Relaxed point defects in InGaN2 (I-42d)

Each is one defect in a periodic cell, named by the atoms that it adds and removes. Nearby atoms may have rearranged, and its site needn't be the most stable one. Unless it was free, the lattice is the bulk crystal's, which may come from another functional.

Mn in place of one Ga atom (Ga15In16MnN32, charge +2, atomic moments summing to 2 μB), relaxed in HSE06:
64
Lattice="-9.5414 0 0 0 -9.5414 0 -4.7707 -4.7707 9.3642" pbc="T T T"
Ga -2.373 -7.165 0.006
In -4.771 -4.773 0.011
Ga -7.168 -2.381 0.006
N -3.395 -8.362 1.185
N -8.19 -8.349 1.162
N -6.135 -5.959 1.175
N -1.352 -5.972 1.184
N -8.192 -3.568 1.186
N -3.411 -3.581 1.176
N -6.152 -1.183 1.185
N -1.354 -1.19 1.162
Ga -2.4 -9.59 2.326
Ga -7.143 -9.493 2.327
In -4.765 -7.155 2.332
In -9.514 -7.144 2.327
Ga -7.157 -4.771 2.345
Ga -2.385 -4.773 2.344
In -9.573 -2.399 2.327
In -4.778 -2.388 2.334
N -3.582 -10.566 3.512
N -5.963 -8.514 3.514
N -8.357 -5.8 3.52
N -3.575 -5.805 3.51
N -10.731 -3.741 3.522
N -5.969 -3.737 3.512
N -8.431 -10.483 3.592
N -10.646 -8.603 3.601
Mn -9.536 -9.546 4.683
Ga -4.77 -9.542 4.68
In -7.139 -7.143 4.652
In -2.399 -7.14 4.702
Ga -9.542 -4.772 4.686
Ga -4.77 -4.773 4.681
In -7.143 -2.405 4.705
In -2.405 -2.395 4.652
N -10.486 -10.659 5.766
N -5.799 -10.736 5.841
N -8.599 -8.427 5.763
N -3.745 -8.344 5.84
N -10.569 -5.97 5.848
N -8.518 -3.573 5.848
N -3.738 -3.568 5.849
N -5.808 -5.971 5.851
Ga -9.495 -11.941 7.039
Ga -4.768 -11.926 7.023
In -7.141 -9.573 7.028
In -11.944 -9.514 7.024
Ga -4.773 -7.156 7.022
Ga -9.59 -7.145 7.039
In -11.93 -4.767 7.02
In -7.158 -4.776 7.025
N -10.734 -12.937 8.174
N -5.968 -12.949 8.184
N -13.102 -10.89 8.177
N -8.342 -10.896 8.199
N -10.742 -8.191 8.196
N -5.983 -8.187 8.176
N -8.359 -6.151 8.176
N -13.116 -6.133 8.186
In -4.771 -4.771 9.343
Ga -11.919 -11.917 9.359
In -4.773 -9.54 9.358
Ga -7.163 -7.167 9.361
In -9.545 -4.77 9.36

Mn in place of one Ga atom (Ga15In16MnN32, charge +1, atomic moments summing to 2.9 μB), loosely relaxed in HSE06:
64
Lattice="-9.5414 0 0 0 -9.5414 0 -4.7707 -4.7707 9.3642" pbc="T T T"
Ga -2.378 -7.162 0.009
In -4.769 -4.773 0.012
Ga -7.165 -2.383 0.011
N -3.421 -8.358 1.164
N -8.186 -8.345 1.153
N -6.138 -5.957 1.173
N -1.358 -5.952 1.167
N -8.191 -3.569 1.189
N -3.412 -3.576 1.175
N -6.148 -1.188 1.19
N -1.362 -1.187 1.151
Ga -2.394 -9.553 2.315
Ga -7.156 -9.502 2.329
In -4.773 -7.155 2.333
In -9.53 -7.142 2.315
Ga -2.386 -4.768 2.344
In -9.574 -2.388 2.326
In -4.772 -2.385 2.345
Ga -7.159 -4.772 2.351
N -3.573 -10.562 3.51
N -8.419 -10.503 3.547
N -10.69 -8.544 3.485
N -5.966 -8.516 3.515
N -8.356 -5.804 3.519
N -3.58 -5.801 3.506
N -10.73 -3.739 3.523
N -5.973 -3.733 3.519
In -11.92 -11.916 4.673
In -7.165 -11.924 4.694
Mn -9.552 -9.543 4.687
Ga -4.767 -9.542 4.682
In -7.164 -7.166 4.672
In -2.378 -7.161 4.663
Ga -9.539 -4.775 4.688
Ga -4.771 -4.771 4.678
N -5.797 -10.738 5.845
N -8.559 -8.432 5.838
N -3.735 -8.344 5.839
N -10.566 -5.981 5.846
N -5.807 -5.976 5.846
N -3.735 -3.567 5.845
N -10.482 -10.7 5.85
N -8.517 -3.575 5.855
Ga -4.768 -11.928 7.021
In -7.143 -9.571 7.04
In -11.93 -9.522 7.026
Ga -9.573 -7.159 7.039
Ga -4.767 -7.159 7.017
In -11.928 -4.777 7.011
In -7.155 -4.776 7.02
Ga -9.509 -11.946 7.056
N -10.741 -12.956 8.184
N -5.968 -12.95 8.186
N -13.107 -10.891 8.179
N -8.341 -10.903 8.212
N -10.742 -8.187 8.207
N -5.969 -8.185 8.18
N -13.114 -6.134 8.188
N -8.354 -6.146 8.18
In -4.769 -4.771 9.345
Ga -11.92 -11.921 9.357
In -4.768 -9.536 9.359
Ga -7.158 -7.167 9.357
In -9.552 -4.779 9.359

Mn in place of one Ga atom (Ga15In16MnN32, atomic moments summing to 3.8 μB), loosely relaxed in HSE06:
64
Lattice="-9.5414 0 0 0 -9.5414 0 -4.7707 -4.7707 9.3642" pbc="T T T"
In -4.773 -9.542 0.004
Ga -2.38 -7.157 0.007
In -4.771 -4.771 0.002
Ga -7.159 -2.388 0.008
N -8.179 -8.352 1.161
N -3.42 -8.348 1.169
N -6.131 -5.963 1.169
N -1.359 -5.946 1.157
N -8.185 -3.597 1.158
N -3.412 -3.578 1.169
N -6.127 -1.193 1.169
N -1.366 -1.188 1.16
Ga -7.166 -9.554 2.335
Ga -2.379 -9.533 2.332
In -4.778 -7.161 2.344
In -9.534 -7.141 2.315
Ga -7.154 -4.773 2.341
Ga -2.387 -4.772 2.341
In -9.55 -2.402 2.315
In -4.767 -2.383 2.343
N -8.365 -10.605 3.473
N -3.571 -10.561 3.513
N -10.725 -8.478 3.475
N -5.976 -8.523 3.516
N -8.353 -5.796 3.513
N -3.586 -5.797 3.505
N -10.733 -3.747 3.514
N -5.958 -3.747 3.508
In -11.907 -11.915 4.68
Mn -9.548 -9.539 4.707
Ga -4.771 -9.543 4.686
In -11.917 -7.154 4.666
In -7.178 -7.168 4.682
Ga -9.541 -4.772 4.688
Ga -4.769 -4.772 4.676
In -7.169 -2.386 4.662
N -5.808 -10.74 5.847
N -3.738 -8.344 5.846
N -5.803 -5.974 5.845
N -3.74 -3.566 5.843
N -10.522 -10.739 5.892
N -8.562 -8.342 5.893
N -10.575 -5.96 5.857
N -8.509 -3.581 5.855
Ga -4.772 -11.926 7.018
In -7.168 -9.551 7.021
In -11.919 -9.532 7.023
Ga -4.769 -7.16 7.019
In -11.935 -4.771 7.019
In -7.151 -4.774 7.019
Ga -9.521 -11.952 7.05
Ga -9.56 -7.133 7.052
N -10.74 -12.962 8.195
N -5.965 -12.952 8.191
N -13.111 -10.901 8.182
N -8.342 -10.905 8.206
N -10.742 -8.179 8.205
N -5.975 -8.182 8.179
N -13.119 -6.132 8.193
N -8.346 -6.118 8.2
In -4.772 -9.541 9.341
Ga -11.923 -11.928 9.361
Ga -7.158 -7.156 9.361
In -4.771 -4.772 9.361

Mn in place of one Ga atom (Ga15In16MnN32, charge -1, atomic moments summing to 4.6 μB), relaxed in HSE06:
64
Lattice="-9.5414 0 0 0 -9.5414 0 -4.7707 -4.7707 9.3642" pbc="T T T"
In -9.542 -9.542 0.012
Ga -7.158 -7.16 0.002
Ga -2.383 -2.384 0.003
N -3.434 -8.342 1.149
N -6.111 -1.201 1.148
N -8.176 -8.352 1.173
N -6.128 -5.959 1.164
N -1.366 -5.948 1.155
N -8.178 -3.593 1.155
N -3.416 -3.583 1.166
N -1.367 -1.19 1.172
Ga -7.139 -9.563 2.33
Ga -2.403 -9.523 2.328
In -9.552 -7.159 2.333
In -4.768 -7.152 2.338
Ga -7.156 -4.772 2.338
Ga -2.386 -4.773 2.339
In -9.532 -2.383 2.335
In -4.776 -2.392 2.338
N -8.28 -10.629 3.438
N -10.806 -8.452 3.437
N -3.588 -10.572 3.503
N -5.954 -8.512 3.506
N -8.353 -5.796 3.503
N -3.589 -5.786 3.507
N -5.957 -3.757 3.509
N -10.734 -3.745 3.504
In -2.387 -11.926 4.685
Mn -9.546 -9.538 4.68
Ga -4.769 -9.543 4.682
In -7.157 -7.158 4.683
In -2.385 -7.155 4.671
Ga -9.542 -4.772 4.68
Ga -4.771 -4.771 4.683
In -7.158 -2.385 4.673
N -10.633 -10.811 5.924
N -5.796 -10.737 5.856
N -8.453 -8.272 5.925
N -3.746 -8.345 5.855
N -10.572 -5.959 5.856
N -5.788 -5.96 5.854
N -8.515 -3.582 5.855
N -3.758 -3.581 5.854
Ga -9.561 -11.945 7.034
Ga -4.772 -11.928 7.027
In -11.927 -9.552 7.021
In -7.159 -9.535 7.022
Ga -4.771 -7.158 7.026
Ga -9.523 -7.14 7.036
In -11.933 -4.769 7.019
In -7.153 -4.773 7.019
N -10.749 -12.973 8.211
N -5.965 -12.957 8.197
N -13.129 -10.907 8.206
N -8.349 -10.908 8.191
N -10.738 -8.177 8.189
N -5.957 -8.175 8.204
N -13.121 -6.127 8.198
N -8.338 -6.11 8.212
In -9.542 -9.542 9.346
Ga -7.157 -11.926 9.362
In -4.773 -9.542 9.358
Ga -11.924 -7.16 9.361
In -9.543 -4.771 9.36

Mn in place of one Ga atom (Ga15In16MnN32, charge +4), loosely relaxed in HSE06:
64
Lattice="-9.5414 0 0 0 -9.5414 0 -4.7707 -4.7707 9.3642" pbc="T T T"
Ga -2.364 -7.17 0.006
In -4.77 -4.771 0.02
Ga -7.179 -2.375 0.003
N -8.197 -8.351 1.162
N -3.395 -8.359 1.184
N -6.135 -5.963 1.177
N -1.353 -5.979 1.191
N -8.192 -3.562 1.189
N -3.408 -3.577 1.18
N -6.152 -1.187 1.186
N -1.343 -1.191 1.161
Ga -2.444 -9.63 2.276
Ga -7.106 -9.463 2.282
In -9.484 -7.111 2.305
In -4.76 -7.148 2.326
Ga -7.153 -4.769 2.336
Ga -2.391 -4.777 2.339
In -9.594 -2.428 2.31
In -4.785 -2.397 2.329
N -3.573 -10.56 3.515
N -5.974 -8.524 3.516
N -8.354 -5.796 3.531
N -3.573 -5.805 3.51
N -10.731 -3.741 3.531
N -5.975 -3.738 3.511
N -8.487 -10.411 3.673
N -10.598 -8.67 3.69
In -7.11 -7.121 4.63
In -2.432 -2.418 4.632
Mn -9.541 -9.542 4.683
Ga -4.773 -9.543 4.676
In -2.425 -7.104 4.74
Ga -9.541 -4.769 4.688
Ga -4.771 -4.771 4.681
In -7.119 -2.434 4.737
N -10.422 -10.606 5.693
N -8.663 -8.482 5.692
N -5.796 -10.731 5.835
N -3.747 -8.352 5.83
N -10.559 -5.97 5.847
N -8.524 -3.571 5.847
N -5.806 -5.969 5.852
N -3.738 -3.571 5.85
Ga -4.766 -11.934 7.023
In -11.964 -9.492 7.043
Ga -4.777 -7.154 7.021
In -11.936 -4.759 7.031
In -7.149 -4.782 7.033
Ga -9.463 -11.974 7.072
In -7.115 -9.594 7.05
Ga -9.622 -7.112 7.073
N -10.732 -12.934 8.173
N -5.967 -12.949 8.184
N -13.102 -10.889 8.169
N -8.347 -10.888 8.198
N -10.737 -8.197 8.196
N -5.98 -8.186 8.172
N -8.361 -6.152 8.174
N -13.119 -6.136 8.18
In -4.77 -4.771 9.333
Ga -11.914 -11.904 9.352
In -4.772 -9.541 9.358
Ga -7.171 -7.179 9.353
In -9.547 -4.771 9.358
